Relaxed structures from a DFT study of Ca on Al's site in Al (Fm-3m)

They can include metastable forms and reference structures, such as a clean host or a free molecule. Learned potentials proposed many of the starting structures, and made any amorphous part.

A periodic cell (Al215Ca), relaxed in r2SCAN:
216
Lattice="0 11.9864 11.9864 11.9864 0 11.9864 11.9864 11.9864 0" pbc="T T T"
Ca 0 0 0
Al 2.075 2.075 0
Al 4.015 4.015 0
Al 5.993 5.993 0
Al 7.971 7.971 0
Al 9.911 9.911 0
Al 4.025 2.012 2.012
Al 2.012 4.025 2.012
Al 5.999 3.999 1.998
Al 3.999 5.999 1.998
Al 7.987 5.988 1.998
Al 5.988 7.987 1.998
Al 9.975 7.962 2.012
Al 7.962 9.975 2.012
Al 2.075 0 2.075
Al 0 2.075 2.075
Al 11.986 9.911 2.075
Al 9.911 11.986 2.075
Al 4.015 0 4.015
Al 2.012 2.012 4.025
Al 5.999 1.998 3.999
Al 0 4.015 4.015
Al 4.002 4.002 4.002
Al 7.99 3.996 3.996
Al 1.998 5.999 3.999
Al 5.993 5.993 3.995
Al 9.988 5.988 3.999
Al 3.996 7.99 3.996
Al 7.984 7.984 4.002
Al 11.986 7.971 4.015
Al 5.988 9.988 3.999
Al 9.975 9.975 4.025
Al 13.998 9.975 4.025
Al 7.971 11.986 4.015
Al 11.986 11.986 3.986
Al 9.975 13.998 4.025
Al 5.993 0 5.993
Al 3.999 1.998 5.999
Al 7.987 1.998 5.988
Al 1.998 3.999 5.999
Al 5.993 3.995 5.993
Al 9.988 3.999 5.988
Al 0 5.993 5.993
Al 3.995 5.993 5.993
Al 7.991 5.993 5.993
Al 11.986 5.993 5.993
Al 1.998 7.987 5.988
Al 5.993 7.991 5.993
Al 9.988 7.987 5.999
Al 13.985 7.987 5.999
Al 3.999 9.988 5.988
Al 7.987 9.988 5.999
Al 11.986 9.99 6.001
Al 15.986 9.988 5.999
Al 5.993 11.986 5.993
Al 9.99 11.986 6.001
Al 13.983 11.986 6.001
Al 7.987 13.985 5.999
Al 11.986 13.983 6.001
Al 9.988 15.986 5.999
Al 7.971 0 7.971
Al 5.988 1.998 7.987
Al 9.975 2.012 7.962
Al 3.996 3.996 7.99
Al 7.984 4.002 7.984
Al 11.986 4.015 7.971
Al 1.998 5.988 7.987
Al 5.993 5.993 7.991
Al 9.988 5.999 7.987
Al 13.985 5.999 7.987
Al 0 7.971 7.971
Al 4.002 7.984 7.984
Al 7.99 7.99 7.99
Al 11.986 7.992 7.992
Al 2.012 9.975 7.962
Al 5.999 9.988 7.987
Al 9.989 9.989 7.995
Al 13.984 9.989 7.995
Al 17.974 9.988 7.987
Al 4.015 11.986 7.971
Al 7.992 11.986 7.992
Al 11.986 11.986 7.996
Al 15.981 11.986 7.992
Al 5.999 13.985 7.987
Al 9.989 13.984 7.995
Al 13.984 13.984 7.995
Al 11.986 15.981 7.992
Al 9.988 17.974 7.987
Al 9.911 0 9.911
Al 11.986 2.075 9.911
Al 0 9.911 9.911
Al 2.075 11.986 9.911
Al 7.962 2.012 9.975
Al 5.988 3.999 9.988
Al 9.975 4.025 9.975
Al 13.998 4.025 9.975
Al 3.999 5.988 9.988
Al 7.987 5.999 9.988
Al 11.986 6.001 9.99
Al 15.986 5.999 9.988
Al 2.012 7.962 9.975
Al 5.999 7.987 9.988
Al 9.989 7.995 9.989
Al 13.984 7.995 9.989
Al 17.974 7.987 9.988
Al 4.025 9.975 9.975
Al 7.995 9.989 9.989
Al 11.986 9.991 9.991
Al 15.978 9.989 9.989
Al 19.948 9.975 9.975
Al 6.001 11.986 9.99
Al 9.991 11.986 9.991
Al 13.982 11.986 9.991
Al 17.972 11.986 9.99
Al 4.025 13.998 9.975
Al 7.995 13.984 9.989
Al 11.986 13.982 9.991
Al 15.978 13.984 9.989
Al 5.999 15.986 9.988
Al 9.989 15.978 9.989
Al 13.984 15.978 9.989
Al 7.987 17.974 9.988
Al 11.986 17.972 9.99
Al 9.975 19.948 9.975
Al 9.911 2.075 11.986
Al 7.971 4.015 11.986
Al 11.986 3.986 11.986
Al 5.993 5.993 11.986
Al 9.99 6.001 11.986
Al 13.983 6.001 11.986
Al 4.015 7.971 11.986
Al 7.992 7.992 11.986
Al 11.986 7.996 11.986
Al 15.981 7.992 11.986
Al 2.075 9.911 11.986
Al 6.001 9.99 11.986
Al 9.991 9.991 11.986
Al 13.982 9.991 11.986
Al 17.972 9.99 11.986
Al 3.986 11.986 11.986
Al 7.996 11.986 11.986
Al 11.986 11.986 11.986
Al 15.977 11.986 11.986
Al 19.987 11.986 11.986
Al 6.001 13.983 11.986
Al 9.991 13.982 11.986
Al 13.982 13.982 11.986
Al 17.972 13.983 11.986
Al 7.992 15.981 11.986
Al 11.986 15.977 11.986
Al 15.981 15.981 11.986
Al 9.99 17.972 11.986
Al 13.983 17.972 11.986
Al 11.986 19.987 11.986
Al 9.975 4.025 13.998
Al 7.987 5.999 13.985
Al 11.986 6.001 13.983
Al 5.999 7.987 13.985
Al 9.989 7.995 13.984
Al 13.984 7.995 13.984
Al 4.025 9.975 13.998
Al 7.995 9.989 13.984
Al 11.986 9.991 13.982
Al 15.978 9.989 13.984
Al 6.001 11.986 13.983
Al 9.991 11.986 13.982
Al 13.982 11.986 13.982
Al 17.972 11.986 13.983
Al 7.995 13.984 13.984
Al 11.986 13.982 13.982
Al 15.978 13.984 13.984
Al 19.948 13.998 13.998
Al 9.989 15.978 13.984
Al 13.984 15.978 13.984
Al 17.974 15.986 13.985
Al 11.986 17.972 13.983
Al 15.986 17.974 13.985
Al 13.998 19.948 13.998
Al 9.988 5.999 15.986
Al 11.986 7.992 15.981
Al 5.999 9.988 15.986
Al 9.989 9.989 15.978
Al 13.984 9.989 15.978
Al 7.992 11.986 15.981
Al 11.986 11.986 15.977
Al 15.981 11.986 15.981
Al 9.989 13.984 15.978
Al 13.984 13.984 15.978
Al 17.974 13.985 15.986
Al 11.986 15.981 15.981
Al 15.983 15.983 15.983
Al 19.97 15.989 15.989
Al 13.985 17.974 15.986
Al 17.98 17.98 15.982
Al 15.989 19.97 15.989
Al 19.977 19.977 15.983
Al 9.988 7.987 17.974
Al 7.987 9.988 17.974
Al 11.986 9.99 17.972
Al 9.99 11.986 17.972
Al 13.983 11.986 17.972
Al 11.986 13.983 17.972
Al 15.986 13.985 17.974
Al 13.985 15.986 17.974
Al 17.98 15.982 17.98
Al 15.982 17.98 17.98
Al 19.978 17.98 17.98
Al 17.98 19.978 17.98
Al 9.975 9.975 19.948
Al 13.998 13.998 19.948
Al 11.986 11.986 19.987
Al 15.989 15.989 19.97
Al 19.977 15.983 19.977
Al 17.98 17.98 19.978
Al 15.983 19.977 19.977
Al 19.97 19.97 19.97
